Relaxed point defects in ScHfSb (I4/mmm)

Each is one defect in a periodic cell, named by the atoms that it adds and removes. Nearby atoms may have rearranged, and its site needn't be the most stable one. Unless it was free, the lattice is the bulk crystal's, which may come from another functional.

One Sc vacancy (Hf18Sb18Sc17), relaxed in r2SCAN+rVV10:
53
Lattice="6.2018 6.2018 7.8768 6.2018 -6.2018 7.8768 24.8073 0 15.7535" pbc="T T T"
Sc 4.152 0 5.157
Sb 6.202 -2.076 5.679
Sb 6.202 2.076 5.679
Hf 8.274 -2.065 7.874
Hf 10.327 0 7.86
Hf 8.274 2.065 7.874
Sb 10.343 -2.06 10.074
Sb 10.343 2.06 10.074
Sc 12.404 -4.135 10.619
Sc 12.404 0 10.604
Sc 16.539 0 10.619
Sc 12.404 4.135 10.619
Sc 10.334 -2.07 13.028
Sc 14.474 -2.07 13.028
Sc 10.334 2.07 13.028
Sc 14.474 2.07 13.028
Sb 16.555 -4.152 13.544
Sb 16.555 4.152 13.544
Sb 12.404 0 13.558
Sb 16.53 0 13.555
Sb 20.681 0 13.555
Hf 18.605 -4.125 15.737
Hf 18.605 4.125 15.737
Hf 16.541 -2.072 15.751
Hf 20.67 -2.072 15.751
Hf 14.474 0 15.765
Hf 18.605 0 15.758
Hf 22.737 0 15.765
Hf 16.541 2.072 15.751
Hf 20.67 2.072 15.751
Sb 20.666 -4.142 17.951
Sb 16.536 0 17.962
Sb 20.675 0 17.962
Sb 24.807 0 17.989
Sb 20.666 4.142 17.951
Sc 22.732 -2.076 18.485
Sc 26.883 -2.076 18.485
Sc 22.732 2.076 18.485
Sc 26.883 2.076 18.485
Sc 24.807 -4.152 20.91
Sc 20.655 0 20.91
Sc 24.807 4.152 20.91
Sb 26.857 -2.05 21.421
Sb 26.857 2.05 21.421
Hf 31.009 -4.131 23.641
Hf 28.937 -2.065 23.628
Hf 26.884 0 23.614
Hf 31.009 0 23.635
Hf 28.937 2.065 23.628
Hf 31.009 4.131 23.641
Sb 31.009 -2.07 25.838
Sb 31.009 2.07 25.838
Sc 33.076 0 26.373

One Hf vacancy (Hf17Sb18Sc18), relaxed in r2SCAN+rVV10:
53
Lattice="6.2018 6.2018 7.8768 6.2018 -6.2018 7.8768 24.8073 0 15.7535" pbc="T T T"
Sc 4.166 -0.023 5.129
Sb 6.202 -2.081 5.593
Sb 6.202 2.067 5.662
Hf 8.051 -2.425 7.877
Hf 6.202 -0.078 7.877
Hf 10.158 -0.045 7.877
Hf 8.191 2.067 7.877
Hf 6.202 4.212 7.877
Sb 10.298 2.067 10.025
Sb 10.299 -2.075 10.051
Sc 12.404 -4.135 10.581
Sc 12.404 0.007 10.551
Sc 16.57 -0.023 10.624
Sc 12.404 4.127 10.551
Sc 10.368 -2.045 13.006
Sc 14.439 -2.045 13.006
Sc 10.349 2.067 12.954
Sc 14.458 2.067 12.954
Sb 12.404 0.014 13.47
Sb 16.5 -4.135 13.606
Sb 16.501 0.008 13.579
Sb 20.71 0.008 13.579
Sb 16.501 4.127 13.579
Hf 18.605 -4.135 15.754
Hf 16.36 -2.023 15.754
Hf 20.851 -2.023 15.754
Hf 18.605 -0.133 15.754
Hf 14.253 0.357 15.754
Hf 22.958 0.357 15.754
Hf 16.625 2.067 15.754
Hf 20.586 2.067 15.754
Hf 18.605 4.268 15.754
Sb 20.711 -4.135 17.901
Sb 16.501 0.008 17.928
Sb 20.71 0.008 17.928
Sb 20.71 4.127 17.928
Sb 24.807 0.014 18.038
Sc 22.772 -2.045 18.501
Sc 26.843 -2.045 18.501
Sc 22.753 2.067 18.553
Sc 26.862 2.067 18.553
Sc 24.807 -4.135 20.926
Sc 20.641 -0.023 20.883
Sc 24.807 0.007 20.956
Sc 24.807 4.127 20.956
Sb 26.912 -2.075 21.456
Sb 26.913 2.067 21.482
Hf 29.16 -2.425 23.63
Hf 27.053 -0.045 23.63
Hf 29.02 2.067 23.63
Sb 31.009 2.067 25.845
Sb 31.009 -2.081 25.914
Sc 33.045 -0.023 26.378

One Sb vacancy (Hf18Sb17Sc18, net moment 2.7 μB), relaxed in r2SCAN+rVV10:
53
Lattice="6.2018 6.2018 7.8768 6.2018 -6.2018 7.8768 24.8073 0 15.7535" pbc="T T T"
Sc 4.125 0 5.142
Sb 6.202 -2.069 5.679
Sb 6.202 2.069 5.679
Hf 8.264 -2.076 7.878
Hf 10.331 0 7.872
Hf 8.264 2.076 7.878
Sb 10.337 -2.066 10.08
Sb 10.337 2.066 10.08
Sc 12.404 -4.143 10.614
Sc 12.404 0 10.614
Sc 16.547 0 10.614
Sc 12.404 4.143 10.614
Sc 10.337 -2.067 13.024
Sc 14.471 -2.067 13.024
Sc 10.337 2.067 13.024
Sc 14.471 2.067 13.024
Sb 16.543 -4.139 13.548
Sb 16.543 4.139 13.548
Sb 12.404 0 13.574
Sb 16.537 0 13.556
Sb 20.674 0 13.556
Hf 18.605 -4.129 15.749
Hf 18.605 4.129 15.749
Hf 16.529 -2.062 15.754
Hf 20.682 -2.062 15.754
Hf 14.459 0 15.782
Hf 18.605 0 15.758
Hf 22.752 0 15.782
Hf 16.529 2.062 15.754
Hf 20.682 2.062 15.754
Sb 20.672 -4.135 17.957
Sb 16.53 0 17.967
Sb 20.681 0 17.967
Sb 20.672 4.135 17.957
Sc 22.751 -2.057 18.464
Sc 26.864 -2.057 18.464
Sc 22.751 2.057 18.464
Sc 26.864 2.057 18.464
Sc 24.807 0 20.793
Sc 24.807 -4.125 20.896
Sc 20.682 0 20.896
Sc 24.807 4.125 20.896
Sb 26.87 -2.063 21.425
Sb 26.87 2.063 21.425
Hf 28.947 -2.076 23.631
Hf 26.88 0 23.626
Hf 31.009 0 23.634
Hf 28.947 2.076 23.631
Hf 31.009 -4.146 23.658
Hf 31.009 4.146 23.658
Sb 31.009 -2.076 25.843
Sb 31.009 2.076 25.843
Sc 33.068 0 26.368
